Relaxed surfaces of V3Ta (Fm-3m)

Miller indices refer to the conventional cell with roughly a = 6.1 Å. A slab's termination, or an adsorbate's site, needn't be the most stable one. Unless it was free, the lattice is the bulk crystal's, which may come from another functional.

A (110) slab (10 Ta and 30 V atoms), relaxed in r2SCAN:
40
Lattice="7.5597 0 0 2.5199 7.2079 0 0 0 23.6292" pbc="T T F"
V 1.277 0.922 7.534
Ta 6.3 1.802 7.549
V 3.763 2.682 7.534
V 6.317 4.525 7.534
Ta 3.78 5.406 7.549
V 8.802 6.286 7.534
V 3.78 0 7.584
V 1.26 3.604 7.584
V 0 0 9.607
V 5.045 0.92 9.625
V 7.554 2.684 9.625
V 5.04 3.604 9.607
V 2.525 4.524 9.625
V 5.034 6.288 9.625
Ta 2.52 1.802 9.671
Ta 7.56 5.406 9.671
V 3.78 0 11.815
V 1.249 0.902 11.815
Ta 6.3 1.802 11.815
V 3.791 2.702 11.815
V 1.26 3.604 11.815
V 6.289 4.506 11.815
Ta 3.78 5.406 11.815
V 8.831 6.306 11.815
V 0 0 14.022
V 5.045 0.92 14.004
Ta 2.52 1.802 13.958
V 7.554 2.684 14.004
V 5.04 3.604 14.022
V 2.525 4.524 14.004
Ta 7.56 5.406 13.958
V 5.034 6.288 14.004
V 3.78 0 16.045
V 1.26 3.604 16.045
V 1.277 0.922 16.095
Ta 6.3 1.802 16.08
V 3.763 2.682 16.095
V 6.317 4.525 16.095
Ta 3.78 5.406 16.08
V 8.802 6.286 16.095

A (100) slab (8 Ta and 24 V atoms), relaxed in r2SCAN with the first 16 atoms held:
32
Lattice="4.3646 0 0 0 8.7951 0 0 0 25.7517" pbc="T T F"
V 0 0 10.548
Ta 2.182 2.199 10.548
V 0 4.398 10.548
Ta 2.182 6.596 10.548
V 0 2.196 12.087
V 2.182 4.367 12.106
V 0 6.594 12.087
V 2.182 8.765 12.106
V 2.182 2.166 13.645
Ta 0 4.365 13.645
V 2.182 6.563 13.645
Ta 0 8.762 13.645
V 0 2.136 15.204
V 2.182 4.362 15.185
V 0 6.533 15.204
V 2.182 8.76 15.185
Ta 0 0.055 7.582
V 2.182 2.477 7.582
Ta 0 4.452 7.582
V 2.182 6.875 7.582
V 2.182 0.05 9.021
V 0 2.242 8.993
V 2.182 4.447 9.021
V 0 6.639 8.993
Ta 2.182 2.11 16.733
Ta 2.182 6.507 16.733
V 0 4.288 16.781
V 0 8.686 16.781
V 0 2.197 18.185
V 0 6.594 18.185
V 2.182 4.223 18.255
V 2.182 8.62 18.255

A (210) slab (16 Ta and 48 V atoms), relaxed in r2SCAN with the first 24 atoms held:
64
Lattice="7.6357 0 0 2.4948 11.2749 0 0 0 25.2635" pbc="T T F"
V 1.282 2.251 10.899
V 7.601 5.076 10.907
V 6.347 7.888 10.899
V 5.03 10.714 10.907
V 0 0 11.594
Ta 6.35 2.819 11.594
V 5.065 5.637 11.594
Ta 3.78 8.456 11.594
V 5.1 0.561 12.28
V 3.783 3.387 12.289
V 2.53 6.199 12.28
V 8.848 9.024 12.289
Ta 2.533 1.129 12.975
V 1.247 3.948 12.975
Ta 7.598 6.767 12.975
V 6.313 9.585 12.975
V 7.601 1.697 13.67
V 6.347 4.509 13.661
V 5.03 7.335 13.67
V 3.777 10.146 13.661
V 5.065 2.258 14.356
Ta 3.78 5.077 14.356
V 2.495 7.896 14.356
Ta 8.845 10.715 14.356
Ta 5.206 2.323 7.725
V 4.001 5.094 7.696
Ta 2.636 7.96 7.725
V 9.066 10.732 7.696
V 3.905 0.035 8.171
V 2.625 2.869 8.188
V 1.335 5.672 8.171
V 7.69 8.507 8.188
Ta 1.308 0.536 8.827
Ta 6.373 6.174 8.827
V 7.659 3.408 8.877
V 5.088 9.045 8.877
V 6.398 1.122 9.56
V 5.097 3.956 9.59
V 3.828 6.76 9.56
V 2.527 9.594 9.59
V 3.817 1.68 10.154
Ta 2.522 4.517 10.222
V 8.882 7.317 10.154
Ta 7.587 10.155 10.222
V 3.803 0.015 15.046
V 2.531 2.821 15.046
V 8.868 5.653 15.046
V 7.596 8.459 15.046
V 1.271 0.603 15.73
Ta 7.579 3.403 15.702
V 6.336 6.241 15.73
Ta 5.008 9.04 15.702
V 6.372 1.092 16.404
V 3.802 6.729 16.404
V 4.97 4.007 16.468
V 2.4 9.645 16.468
Ta 3.759 1.665 17.011
V 2.395 4.471 16.994
Ta 8.824 7.302 17.011
V 7.46 10.109 16.994
V 1.134 2.221 17.661
V 7.606 5.087 17.657
V 6.199 7.859 17.661
V 5.036 10.725 17.657

A (331) slab (16 Ta and 48 V atoms), relaxed in r2SCAN:
64
Lattice="4.3646 0 0 0 19.1458 0 0 0 26.2841" pbc="T T F"
Ta 0 3.189 7.756
V 2.182 1.563 7.889
V 0 11.431 8.062
V 2.182 9.394 8.347
V 0 0.087 8.385
V 0 7.955 8.615
V 2.182 17.604 8.557
Ta 2.182 6.466 8.898
Ta 0 16.116 8.957
V 2.182 14.558 9.269
V 0 5.071 9.418
V 2.182 3.548 9.542
V 0 2.07 9.947
V 2.182 11.636 9.865
V 0 13.149 9.869
Ta 2.182 0.511 10.298
Ta 0 10.101 10.261
V 0 18.13 10.626
V 2.182 8.561 10.66
V 0 7.078 11.011
V 2.182 16.632 10.951
V 2.182 5.585 11.373
V 0 15.168 11.385
Ta 0 4.059 11.789
Ta 2.182 13.625 11.762
V 2.182 2.568 12.073
V 0 12.1 12.064
V 0 1.026 12.381
V 2.182 10.606 12.42
V 0 9.102 12.777
V 2.182 18.676 12.767
Ta 0 17.195 13.133
Ta 2.182 7.605 13.151
V 0 6.123 13.517
V 2.182 15.697 13.507
V 2.182 4.627 13.904
V 0 14.194 13.865
V 0 3.085 14.211
V 2.182 12.7 14.221
Ta 2.182 1.594 14.495
Ta 0 11.174 14.523
V 0 0.068 14.911
V 2.182 9.631 14.9
V 0 8.167 15.334
V 2.182 17.721 15.274
V 0 16.238 15.625
V 2.182 6.668 15.657
Ta 0 5.141 15.985
Ta 2.182 14.698 16.024
V 2.182 3.583 16.336
V 2.182 11.65 16.414
V 0 13.163 16.42
V 0 2.106 16.741
V 2.182 0.582 16.866
V 0 10.241 17.015
Ta 2.182 8.682 17.327
Ta 0 18.334 17.387
V 0 7.194 17.727
V 2.182 16.845 17.67
V 2.182 5.569 17.903
V 0 15.405 17.938
V 2.182 13.366 18.223
V 0 4.09 18.393
Ta 2.182 2.465 18.527
